Relaxed structures: Fm-3m BaF2(111) on R-3m YOF(01-12)

3 cells of BaF2(111) on 2 of YOF(01-12), with [11-2] along [2-1-10]; the film is strained by +1.8% and +0.4% in the plane and −0.8% along its normal. The learned potential PET-MAD placed the film on the substrate, for up to three pairs of terminations. DFT then relaxed up to 6 Å on each side of the interface, with the rest of the substrate held and the rest of the film rigid, and the same atoms of each slab alone.

The interface (18 Ba, 60 F, 24 O and 24 Y atoms), relaxed in r2SCAN+rVV10:
126
Lattice="-7.5721 0 0 -3.786 -6.6469 0 0 0 51.84" pbc="T T F"
F -9.465 -5.396 6.74
F -5.679 -5.396 6.74
O -7.57 -2.043 6.882
O -3.784 -2.043 6.882
Y -7.569 -4.105 7.628
Y -3.783 -4.105 7.628
Y -5.678 -1.134 7.644
Y -1.892 -1.134 7.644
F -7.572 -6.372 8.359
F -3.786 -6.372 8.359
O -5.677 -3.281 8.469
O -1.891 -3.281 8.469
O -5.678 -0.912 9.898
O -1.892 -0.912 9.898
F -7.569 -4.372 9.982
F -3.783 -4.372 9.982
Y -5.679 -3.04 10.685
Y -1.893 -3.04 10.685
Y -7.572 -0.025 10.759
Y -3.786 -0.025 10.759
F -9.464 -5.332 11.455
F -5.678 -5.332 11.455
O -7.572 -2.155 11.531
O -3.786 -2.155 11.531
O -7.572 -6.466 13.029
O -3.786 -6.466 13.029
F -5.679 -3.313 13.088
F -1.893 -3.313 13.088
Y -7.572 -1.966 13.776
Y -3.786 -1.966 13.776
Y -9.465 -5.582 13.878
Y -5.679 -5.582 13.878
F -7.572 -4.235 14.566
F -3.786 -4.235 14.566
O -5.679 -1.081 14.626
O -1.893 -1.081 14.626
O -9.465 -5.388 16.125
O -5.679 -5.388 16.125
F -7.572 -2.235 16.184
F -3.786 -2.235 16.184
Y -5.679 -0.887 16.873
Y -1.893 -0.887 16.873
Y -7.572 -4.504 16.975
Y -3.786 -4.504 16.975
F -5.679 -3.156 17.663
F -1.893 -3.156 17.663
O -7.572 -0.003 17.722
O -3.786 -0.003 17.722
O -7.541 -4.314 19.218
O -3.818 -4.32 19.223
F -5.685 -1.159 19.307
F -1.883 -1.126 19.277
Y -7.571 -6.448 19.991
Y -3.798 -6.449 19.988
Y -9.464 -3.425 20.008
Y -5.675 -3.433 20.109
F -3.75 -2.078 20.73
O -9.464 -5.533 20.76
F -7.586 -2.101 20.75
O -5.698 -5.579 20.941
O -1.889 -3.241 22.227
F -7.416 -0.103 22.349
O -5.648 -3.123 22.357
F -4.032 -0.171 22.44
Y -9.5 -5.291 22.994
Y -7.588 -2.4 23.088
Y -3.697 -2.336 23.116
Y -5.639 -5.352 23.257
F -1.8 -1.029 23.77
O -7.602 -4.508 23.874
O -3.746 -4.408 23.916
F -6.683 -1.17 24.66
F -4.112 -1.438 25.059
F -5.591 -5.637 25.642
F -9.315 -3.396 26.014
Ba -8.025 -5.58 26.557
Ba -4.218 -3.528 26.626
Ba -0.699 -1.188 26.695
F -10.557 -5.764 27.469
F -6.755 -3.355 27.467
F -3.14 -1.155 27.625
F -8.056 -5.585 29.251
F -4.261 -3.464 29.295
F -8.084 -1.199 29.321
Ba -10.576 -5.64 30.164
Ba -6.803 -3.417 30.151
Ba -3.041 -1.199 30.198
F -5.553 -5.634 31.042
F -9.339 -3.418 31.042
F -5.553 -1.203 31.042
F -10.588 -5.632 32.831
F -6.802 -3.417 32.831
F -3.016 -1.201 32.831
Ba -5.547 -5.633 33.699
Ba -9.333 -3.417 33.699
Ba -5.547 -1.202 33.699
F -8.077 -5.634 34.567
F -4.291 -3.418 34.567
F -8.077 -1.203 34.567
F -5.54 -5.632 36.356
F -9.326 -3.417 36.356
F -5.54 -1.201 36.356
Ba -8.071 -5.633 37.224
Ba -4.285 -3.417 37.224
Ba -8.071 -1.202 37.224
F -10.601 -5.634 38.092
F -6.815 -3.418 38.092
F -3.029 -1.203 38.092
F -8.064 -5.632 39.88
F -4.278 -3.417 39.88
F -8.064 -1.201 39.88
Ba -10.601 -5.633 40.759
Ba -6.815 -3.418 40.759
Ba -3.029 -1.202 40.759
F -5.554 -5.632 41.646
F -9.341 -3.416 41.646
F -5.554 -1.2 41.646
F -10.592 -5.634 43.394
F -6.806 -3.419 43.394
F -3.02 -1.203 43.394
Ba -5.551 -5.636 44.276
Ba -9.337 -3.421 44.276
Ba -5.551 -1.205 44.276
F -8.076 -5.632 45.069
F -4.29 -3.417 45.069
F -8.076 -1.201 45.069

The strained slab of Fm-3m BaF2(111) alone (18 Ba and 36 F atoms), relaxed in r2SCAN+rVV10:
54
Lattice="-7.5721 0 0 -3.786 -6.6469 0 0 0 33.6" pbc="T T F"
F -5.541 -5.639 7.194
F -9.324 -3.423 7.196
F -5.542 -1.204 7.195
Ba -8.07 -5.64 7.984
Ba -4.283 -3.42 7.985
Ba -8.07 -1.208 7.984
F -10.598 -5.638 8.866
F -6.811 -3.421 8.868
F -3.025 -1.206 8.867
F -8.065 -5.633 10.614
F -4.277 -3.417 10.613
F -8.065 -1.201 10.614
Ba -10.597 -5.634 11.501
Ba -6.811 -3.418 11.501
Ba -3.025 -1.202 11.504
F -5.555 -5.632 12.38
F -9.341 -3.416 12.38
F -5.555 -1.201 12.38
F -10.59 -5.63 14.169
F -6.804 -3.415 14.169
F -3.018 -1.199 14.169
Ba -5.548 -5.631 15.037
Ba -9.334 -3.415 15.037
Ba -5.548 -1.2 15.037
F -8.079 -5.632 15.905
F -4.293 -3.416 15.905
F -8.079 -1.201 15.905
F -5.542 -5.63 17.693
F -9.328 -3.415 17.693
F -5.542 -1.199 17.693
Ba -8.072 -5.631 18.562
Ba -4.286 -3.415 18.562
Ba -8.072 -1.2 18.562
F -10.603 -5.632 19.429
F -6.817 -3.416 19.429
F -3.031 -1.201 19.429
F -8.066 -5.63 21.218
F -4.28 -3.415 21.218
F -8.066 -1.199 21.218
Ba -10.603 -5.631 22.097
Ba -6.817 -3.416 22.097
Ba -3.031 -1.2 22.097
F -5.556 -5.63 22.984
F -9.342 -3.414 22.984
F -5.556 -1.198 22.984
F -10.594 -5.632 24.732
F -6.808 -3.417 24.732
F -3.022 -1.201 24.732
Ba -5.553 -5.634 25.614
Ba -9.339 -3.419 25.614
Ba -5.553 -1.203 25.614
F -8.078 -5.63 26.406
F -4.292 -3.414 26.406
F -8.078 -1.199 26.406
